Relaxed crystal structures

Li3MnFe3O8 (R-3m), relaxed in r2SCAN+U:
{"group": "R-3m", "cell": {"a": 5.881, "c": 14.492}, "sites": [["Li", "9d", 0.5, 0, 0.5], ["Mn", "3a", 0, 0, 0], ["Fe", "9e", 0.5, 0, 0], ["O", "6c", 0, 0, 0.2573], ["O", "18h", 0.1564, 0.8436, 0.0726]]}

LiMnFe4O8 (C2/m), relaxed in r2SCAN+U:
{"group": "I2/m", "cell": {"a": 5.812, "b": 5.85, "c": 8.529, "beta": 90.87}, "sites": [["Li", "2c", 0.5, 0.5, 0], ["Mn", "2b", 0, 0.5, 0], ["Fe", "4f", 0.25, 0.25, 0.75], ["Fe", "4i", 0.2376, 0, 0.1165], ["O", "4i", 0.9851, 0, 0.2507], ["O", "4i", 0.5097, 0, 0.241], ["O", "8j", 0.2336, 0.2657, 0.9867]]}

MnFe5O8 (C2/m), relaxed in r2SCAN+U:
{"group": "I2/m", "cell": {"a": 5.946, "b": 5.996, "c": 8.518, "beta": 90.6}, "sites": [["Fe", "2c", 0.5, 0.5, 0], ["Mn", "2b", 0, 0.5, 0], ["Fe", "4f", 0.25, 0.25, 0.75], ["Fe", "4i", 0.2512, 0, 0.1182], ["O", "4i", 0.9862, 0, 0.2472], ["O", "4i", 0.5156, 0, 0.2491], ["O", "8j", 0.2541, 0.2529, 0.9873]]}

MnFe4O8 (C2/m), relaxed in r2SCAN+U:
{"group": "I2/m", "cell": {"a": 5.938, "b": 5.872, "c": 8.082, "beta": 91.99}, "sites": [["Mn", "2b", 0, 0.5, 0], ["Fe", "4f", 0.25, 0.25, 0.75], ["Fe", "4i", 0.2236, 0, 0.1282], ["O", "4i", 0.9691, 0, 0.248], ["O", "4i", 0.5058, 0, 0.2611], ["O", "8j", 0.2219, 0.266, 0.9966]]}

Mn3Fe2O6 (C2/m), relaxed in r2SCAN+U:
{"group": "C2/m", "cell": {"a": 5.344, "b": 9.239, "c": 5.243, "beta": 110.07}, "sites": [["Fe", "4g", 0, 0.1707, 0], ["Mn", "2c", 0, 0, 0.5], ["Mn", "4h", 0, 0.6572, 0.5], ["O", "4i", 0.2159, 0, 0.2477], ["O", "8j", 0.2665, 0.3149, 0.2416]]}
